Relaxed structures from a DFT study of MoBr4 adsorbed on Mo(110) precovered with 14.3 Zn per nm²

They can include metastable forms and reference structures, such as a clean host or a free molecule. Learned potentials proposed many of the starting structures, and made any amorphous part.

A slab (Mo64Zn16), relaxed in rev-vdW-DF2 with the first 32 atoms held:
80
Lattice="10.9074 0 0 -3.6358 10.2836 0 0 0 22.5" pbc="T T F"
Mo 0 0 6
Mo 2.727 0 6
Mo 5.454 0 6
Mo 8.181 0 6
Mo -0.909 2.571 6
Mo 1.818 2.571 6
Mo 4.545 2.571 6
Mo 7.272 2.571 6
Mo -1.818 5.142 6
Mo 0.909 5.142 6
Mo 3.636 5.142 6
Mo 6.363 5.142 6
Mo -2.727 7.713 6
Mo 0 7.713 6
Mo 2.727 7.713 6
Mo 5.454 7.713 6
Mo 0.909 1.285 8.226
Mo 3.636 1.285 8.226
Mo 6.363 1.285 8.226
Mo 9.089 1.285 8.226
Mo 0 3.856 8.226
Mo 2.727 3.856 8.226
Mo 5.454 3.856 8.226
Mo 8.181 3.856 8.226
Mo -0.909 6.427 8.226
Mo 1.818 6.427 8.226
Mo 4.545 6.427 8.226
Mo 7.272 6.427 8.226
Mo -1.818 8.998 8.226
Mo 0.909 8.998 8.226
Mo 3.636 8.998 8.226
Mo 6.363 8.998 8.226
Mo 0 0.001 10.457
Mo 2.727 0.001 10.457
Mo 5.454 0.001 10.457
Mo 8.181 0.001 10.457
Mo -0.909 2.571 10.457
Mo 1.818 2.571 10.457
Mo 4.545 2.571 10.457
Mo 7.272 2.571 10.457
Mo -1.818 5.142 10.457
Mo 0.909 5.142 10.457
Mo 3.636 5.142 10.457
Mo 6.363 5.142 10.457
Mo -2.727 7.713 10.456
Mo 0 7.713 10.457
Mo 2.727 7.713 10.457
Mo 5.454 7.713 10.457
Mo 0.909 1.286 12.65
Mo 0 3.857 12.65
Mo -0.91 6.428 12.65
Mo 1.818 6.428 12.65
Mo 7.271 6.428 12.65
Mo -1.818 8.999 12.65
Mo 3.636 8.999 12.65
Mo 6.362 8.999 12.65
Mo 3.635 1.287 12.65
Mo 6.362 1.286 12.65
Mo 9.089 1.286 12.65
Mo 2.727 3.857 12.65
Mo 5.453 3.857 12.65
Mo 8.18 3.857 12.65
Mo 4.545 6.428 12.65
Mo 0.909 8.999 12.65
Zn -0.898 2.564 14.838
Zn 1.828 2.564 14.839
Zn 4.554 2.566 14.839
Zn 7.283 2.564 14.839
Zn -1.806 5.135 14.838
Zn 0.919 5.136 14.838
Zn 3.647 5.135 14.839
Zn 6.373 5.136 14.839
Zn -2.716 7.705 14.838
Zn 0.01 7.706 14.838
Zn 2.739 7.705 14.839
Zn 5.464 7.707 14.838
Zn -3.625 10.277 14.838
Zn -0.898 10.277 14.839
Zn 1.829 10.276 14.839
Zn 4.555 10.277 14.838

A slab (Br4Mo65Zn16, net moment 2.5 μB), relaxed in rev-vdW-DF2 with the first 32 atoms held:
85
Lattice="10.9074 0 0 -3.6358 10.2836 0 0 0 25" pbc="T T F"
Mo 0 0 6
Mo 2.727 0 6
Mo 5.454 0 6
Mo 8.181 0 6
Mo -0.909 2.571 6
Mo 1.818 2.571 6
Mo 4.545 2.571 6
Mo 7.272 2.571 6
Mo -1.818 5.142 6
Mo 0.909 5.142 6
Mo 3.636 5.142 6
Mo 6.363 5.142 6
Mo -2.727 7.713 6
Mo 0 7.713 6
Mo 2.727 7.713 6
Mo 5.454 7.713 6
Mo 0.909 1.285 8.226
Mo 3.636 1.285 8.226
Mo 6.363 1.285 8.226
Mo 9.089 1.285 8.226
Mo 0 3.856 8.226
Mo 2.727 3.856 8.226
Mo 5.454 3.856 8.226
Mo 8.181 3.856 8.226
Mo -0.909 6.427 8.226
Mo 1.818 6.427 8.226
Mo 4.545 6.427 8.226
Mo 7.272 6.427 8.226
Mo -1.818 8.998 8.226
Mo 0.909 8.998 8.226
Mo 3.636 8.998 8.226
Mo 6.363 8.998 8.226
Mo 0.003 0.005 10.444
Mo 1.812 2.571 10.446
Mo 4.539 2.572 10.451
Mo 7.267 2.575 10.459
Mo 9.993 2.576 10.453
Mo -1.817 5.143 10.461
Mo 0.909 5.141 10.464
Mo 3.639 5.142 10.466
Mo 6.363 5.141 10.459
Mo 0.002 7.71 10.466
Mo 2.725 7.712 10.458
Mo 5.456 7.711 10.46
Mo 8.177 7.716 10.459
Mo -0.904 10.281 10.451
Mo 1.819 10.281 10.456
Mo 4.548 10.282 10.454
Mo 0.906 1.287 12.595
Mo 3.625 1.28 12.61
Mo 6.36 1.28 12.626
Mo 9.094 1.297 12.619
Mo 0.002 3.853 12.637
Mo -0.91 6.434 12.648
Mo 4.529 6.422 12.621
Mo 0.906 9.003 12.648
Mo 2.733 3.857 12.684
Mo 5.447 3.852 12.684
Mo 8.18 3.86 12.678
Mo 1.829 6.44 12.693
Mo 7.284 6.443 12.663
Mo -1.821 9.001 12.661
Mo 3.63 8.993 12.669
Mo 6.367 8.996 12.677
Zn 0.083 0.057 14.803
Zn 4.542 2.448 14.801
Zn -0.894 2.542 14.833
Zn 1.793 2.476 14.8
Zn 7.298 2.469 14.821
Zn -1.68 5.106 14.826
Zn 0.97 5.085 14.818
Zn 6.481 5.083 14.815
Zn 0.053 7.672 14.823
Zn 5.502 7.66 14.773
Zn -0.804 10.249 14.825
Zn 1.888 10.268 14.818
Zn 4.633 10.272 14.794
Zn 3.77 5.076 14.862
Zn -2.661 7.73 14.893
Zn 2.77 7.681 14.921
Mo 5.33 6.308 17.011
Br 3.57 4.451 17.392
Br 7.158 4.503 17.351
Br 3.438 8.013 17.444
Br 7.257 8.03 17.361

A slab (Br4Mo65Zn16, net moment 2.7 μB), relaxed in rev-vdW-DF2 with the first 32 atoms held:
85
Lattice="10.9074 0 0 -3.6358 10.2836 0 0 0 25" pbc="T T F"
Mo 0 0 6
Mo 2.727 0 6
Mo 5.454 0 6
Mo 8.181 0 6
Mo -0.909 2.571 6
Mo 1.818 2.571 6
Mo 4.545 2.571 6
Mo 7.272 2.571 6
Mo -1.818 5.142 6
Mo 0.909 5.142 6
Mo 3.636 5.142 6
Mo 6.363 5.142 6
Mo -2.727 7.713 6
Mo 0 7.713 6
Mo 2.727 7.713 6
Mo 5.454 7.713 6
Mo 0.909 1.285 8.226
Mo 3.636 1.285 8.226
Mo 6.363 1.285 8.226
Mo 9.089 1.285 8.226
Mo 0 3.856 8.226
Mo 2.727 3.856 8.226
Mo 5.454 3.856 8.226
Mo 8.181 3.856 8.226
Mo -0.909 6.427 8.226
Mo 1.818 6.427 8.226
Mo 4.545 6.427 8.226
Mo 7.272 6.427 8.226
Mo -1.818 8.998 8.226
Mo 0.909 8.998 8.226
Mo 3.636 8.998 8.226
Mo 6.363 8.998 8.226
Mo 1.825 2.569 10.447
Mo 0.909 5.142 10.444
Mo 3.64 5.136 10.447
Mo 9.086 5.148 10.447
Mo -0.007 7.714 10.447
Mo 2.727 0 10.468
Mo 8.181 0 10.462
Mo 10.903 0.004 10.462
Mo -0.908 2.573 10.454
Mo 4.55 2.567 10.458
Mo 7.277 2.568 10.462
Mo 6.363 5.142 10.468
Mo 2.726 7.711 10.454
Mo 5.449 7.716 10.462
Mo 8.176 7.716 10.458
Mo 1.822 10.28 10.462
Mo 0.013 3.874 12.616
Mo 2.727 3.857 12.592
Mo -0.909 6.427 12.592
Mo 1.805 6.41 12.616
Mo 0.904 1.285 12.676
Mo 3.641 1.285 12.652
Mo 6.364 1.285 12.681
Mo 9.103 1.305 12.663
Mo 5.456 3.852 12.653
Mo 8.182 3.851 12.677
Mo 4.543 6.432 12.677
Mo 7.27 6.432 12.652
Mo -1.823 8.998 12.652
Mo 0.914 8.998 12.676
Mo 3.622 8.979 12.663
Mo 6.361 8.999 12.681
Zn 2.726 0 14.791
Zn 8.18 0 14.761
Zn 1.877 2.616 14.809
Zn 4.532 2.58 14.82
Zn -0.839 2.669 14.784
Zn 0.909 5.142 14.838
Zn 3.613 5.072 14.81
Zn 6.362 5.142 14.791
Zn -1.796 5.212 14.81
Zn 2.656 7.615 14.784
Zn -2.715 7.704 14.82
Zn -0.06 7.669 14.809
Zn 10.886 0.021 14.89
Zn 7.299 2.557 14.892
Zn 5.425 7.727 14.892
Zn 1.839 10.263 14.889
Mo 8.18 0 17.323
Br 10.731 0.436 17.432
Br 7.699 2.543 17.439
Br 5.025 7.741 17.439
Br 1.993 9.848 17.432

A slab (Br4Mo65Zn16, net moment 2.5 μB), relaxed in rev-vdW-DF2 with the first 32 atoms held:
85
Lattice="10.9074 0 0 -3.6358 10.2836 0 0 0 25" pbc="T T F"
Mo 0 0 6
Mo 2.727 0 6
Mo 5.454 0 6
Mo 8.181 0 6
Mo -0.909 2.571 6
Mo 1.818 2.571 6
Mo 4.545 2.571 6
Mo 7.272 2.571 6
Mo -1.818 5.142 6
Mo 0.909 5.142 6
Mo 3.636 5.142 6
Mo 6.363 5.142 6
Mo -2.727 7.713 6
Mo 0 7.713 6
Mo 2.727 7.713 6
Mo 5.454 7.713 6
Mo 0.909 1.285 8.226
Mo 3.636 1.285 8.226
Mo 6.363 1.285 8.226
Mo 9.089 1.285 8.226
Mo 0 3.856 8.226
Mo 2.727 3.856 8.226
Mo 5.454 3.856 8.226
Mo 8.181 3.856 8.226
Mo -0.909 6.427 8.226
Mo 1.818 6.427 8.226
Mo 4.545 6.427 8.226
Mo 7.272 6.427 8.226
Mo -1.818 8.998 8.226
Mo 0.909 8.998 8.226
Mo 3.636 8.998 8.226
Mo 6.363 8.998 8.226
Mo 5.452 0.005 10.446
Mo 7.269 2.566 10.444
Mo 0.003 -0.001 10.466
Mo 2.728 0 10.464
Mo 1.817 2.57 10.461
Mo 4.538 2.574 10.453
Mo 9.994 2.573 10.459
Mo -1.816 5.141 10.46
Mo 0.91 5.141 10.458
Mo 3.63 5.145 10.459
Mo 6.366 5.139 10.454
Mo -2.727 7.715 10.458
Mo 0.001 7.71 10.465
Mo 2.724 7.717 10.451
Mo 5.457 7.713 10.457
Mo 4.549 10.28 10.452
Mo 0.903 1.284 12.647
Mo 3.639 1.285 12.637
Mo 6.36 1.288 12.595
Mo 5.444 3.848 12.618
Mo -0.908 6.444 12.619
Mo 4.549 6.432 12.626
Mo 3.636 9.009 12.61
Mo 6.358 8.999 12.649
Mo 9.086 1.287 12.662
Mo -0.011 3.839 12.662
Mo 2.724 3.856 12.678
Mo 8.185 3.853 12.678
Mo 1.82 6.434 12.684
Mo 7.275 6.434 12.67
Mo -1.825 8.983 12.692
Mo 0.91 8.992 12.684
Zn 5.531 0.056 14.801
Zn 1.894 2.455 14.827
Zn 7.243 2.474 14.804
Zn 4.575 2.568 14.832
Zn -1.754 5.121 14.772
Zn 1.001 5.051 14.815
Zn 6.401 5.063 14.794
Zn 3.739 5.152 14.821
Zn 5.488 7.652 14.819
Zn 2.837 7.757 14.802
Zn -0.837 10.247 14.818
Zn 4.61 10.195 14.825
Zn -3.583 10.252 14.823
Zn 10 2.507 14.893
Zn 0.1 7.611 14.862
Zn -2.691 7.691 14.921
Mo -0.53 5.718 17.014
Br 9.386 3.331 17.361
Br 1.775 4.588 17.356
Br 8.14 6.939 17.443
Br 0.639 7.992 17.393

A slab (Br4Mo65Zn16, net moment 2.7 μB), relaxed in rev-vdW-DF2 with the first 32 atoms held:
85
Lattice="10.9074 0 0 -3.6358 10.2836 0 0 0 25" pbc="T T F"
Mo 0 0 6
Mo 2.727 0 6
Mo 5.454 0 6
Mo 8.181 0 6
Mo -0.909 2.571 6
Mo 1.818 2.571 6
Mo 4.545 2.571 6
Mo 7.272 2.571 6
Mo -1.818 5.142 6
Mo 0.909 5.142 6
Mo 3.636 5.142 6
Mo 6.363 5.142 6
Mo -2.727 7.713 6
Mo 0 7.713 6
Mo 2.727 7.713 6
Mo 5.454 7.713 6
Mo 0.909 1.285 8.226
Mo 3.636 1.285 8.226
Mo 6.363 1.285 8.226
Mo 9.089 1.285 8.226
Mo 0 3.856 8.226
Mo 2.727 3.856 8.226
Mo 5.454 3.856 8.226
Mo 8.181 3.856 8.226
Mo -0.909 6.427 8.226
Mo 1.818 6.427 8.226
Mo 4.545 6.427 8.226
Mo 7.272 6.427 8.226
Mo -1.818 8.998 8.226
Mo 0.909 8.998 8.226
Mo 3.636 8.998 8.226
Mo 6.363 8.998 8.226
Mo -0.905 2.565 10.447
Mo 4.541 2.577 10.447
Mo 7.272 2.571 10.444
Mo 6.356 5.144 10.448
Mo 4.551 10.282 10.448
Mo 5.455 0.002 10.454
Mo 1.818 2.571 10.468
Mo 0.904 5.145 10.462
Mo 3.631 5.145 10.458
Mo 9.088 5.14 10.454
Mo -2.722 7.709 10.462
Mo 0 7.713 10.462
Mo 2.722 7.716 10.462
Mo 5.454 7.713 10.468
Mo -3.631 10.28 10.458
Mo -0.904 10.281 10.462
Mo 6.375 1.303 12.616
Mo 9.089 1.285 12.592
Mo 8.168 3.839 12.616
Mo 5.454 3.857 12.592
Mo 0.911 1.281 12.652
Mo 3.638 1.281 12.676
Mo -0.002 3.861 12.676
Mo 2.725 3.861 12.652
Mo -0.923 6.408 12.663
Mo 1.817 6.428 12.681
Mo 4.54 6.427 12.652
Mo 7.277 6.428 12.677
Mo -1.817 8.997 12.68
Mo 0.923 9.018 12.663
Mo 3.63 8.998 12.677
Mo 6.368 8.998 12.653
Zn 8.238 0.044 14.81
Zn 10.894 0.009 14.82
Zn 5.521 0.1 14.784
Zn 9.975 2.5 14.808
Zn 1.817 2.572 14.792
Zn 4.566 2.643 14.808
Zn 7.271 2.572 14.838
Zn 9.02 5.043 14.784
Zn 3.647 5.134 14.82
Zn 6.304 5.099 14.81
Zn -0.001 7.713 14.761
Zn 5.453 7.713 14.791
Zn 0.882 5.155 14.889
Zn -2.705 7.692 14.892
Zn 2.703 7.736 14.893
Zn -0.884 10.271 14.889
Mo -0.001 7.713 17.323
Br 0.417 5.159 17.429
Br -2.562 7.34 17.442
Br 2.56 8.085 17.442
Br -0.419 10.267 17.429

A slab (Br4Mo65Zn16, net moment 2.5 μB), relaxed in rev-vdW-DF2 with the first 32 atoms held:
85
Lattice="10.9074 0 0 -3.6358 10.2836 0 0 0 25" pbc="T T F"
Mo 0 0 6
Mo 2.727 0 6
Mo 5.454 0 6
Mo 8.181 0 6
Mo -0.909 2.571 6
Mo 1.818 2.571 6
Mo 4.545 2.571 6
Mo 7.272 2.571 6
Mo -1.818 5.142 6
Mo 0.909 5.142 6
Mo 3.636 5.142 6
Mo 6.363 5.142 6
Mo -2.727 7.713 6
Mo 0 7.713 6
Mo 2.727 7.713 6
Mo 5.454 7.713 6
Mo 0.909 1.285 8.226
Mo 3.636 1.285 8.226
Mo 6.363 1.285 8.226
Mo 9.089 1.285 8.226
Mo 0 3.856 8.226
Mo 2.727 3.856 8.226
Mo 5.454 3.856 8.226
Mo 8.181 3.856 8.226
Mo -0.909 6.427 8.226
Mo 1.818 6.427 8.226
Mo 4.545 6.427 8.226
Mo 7.272 6.427 8.226
Mo -1.818 8.998 8.226
Mo 0.909 8.998 8.226
Mo 3.636 8.998 8.226
Mo 6.363 8.998 8.226
Mo -2.729 7.718 10.446
Mo -0.912 10.279 10.444
Mo 5.449 0.002 10.459
Mo 8.179 -0.001 10.461
Mo 10.901 0.003 10.453
Mo 1.821 2.568 10.454
Mo 4.547 2.57 10.46
Mo 7.273 2.571 10.459
Mo 9.993 2.574 10.459
Mo 0.912 5.142 10.457
Mo 3.636 5.144 10.458
Mo 6.364 5.139 10.466
Mo 9.087 5.147 10.451
Mo 0.004 7.709 10.452
Mo 2.73 7.712 10.466
Mo 5.454 7.713 10.464
Mo 0.899 1.277 12.618
Mo 0.004 3.861 12.626
Mo 5.455 3.873 12.62
Mo -0.908 6.439 12.61
Mo 1.813 6.428 12.649
Mo -1.82 9 12.595
Mo 3.63 8.997 12.648
Mo 6.367 8.998 12.637
Mo 3.64 1.282 12.677
Mo 6.352 1.268 12.663
Mo 9.086 1.285 12.678
Mo 2.73 3.863 12.669
Mo 8.183 3.864 12.684
Mo 4.538 6.412 12.693
Mo 7.273 6.421 12.684
Mo 0.906 9 12.662
Zn 1.855 2.493 14.793
Zn 4.608 2.546 14.772
Zn 7.363 2.482 14.814
Zn -0.807 2.583 14.821
Zn 0.943 5.082 14.818
Zn -1.707 5.188 14.803
Zn 0.065 7.626 14.825
Zn 2.78 7.679 14.823
Zn 5.525 7.678 14.817
Zn -2.649 7.77 14.8
Zn -0.939 10.187 14.803
Zn 4.62 10.17 14.827
Zn -3.607 10.282 14.832
Zn 6.463 5.04 14.862
Zn 3.674 5.118 14.92
Zn 1.819 10.218 14.893
Mo 5.831 3.147 17.012
Br 4.838 0.761 17.361
Br 8.136 2.013 17.352
Br 3.597 4.373 17.441
Br 7.006 5.42 17.391
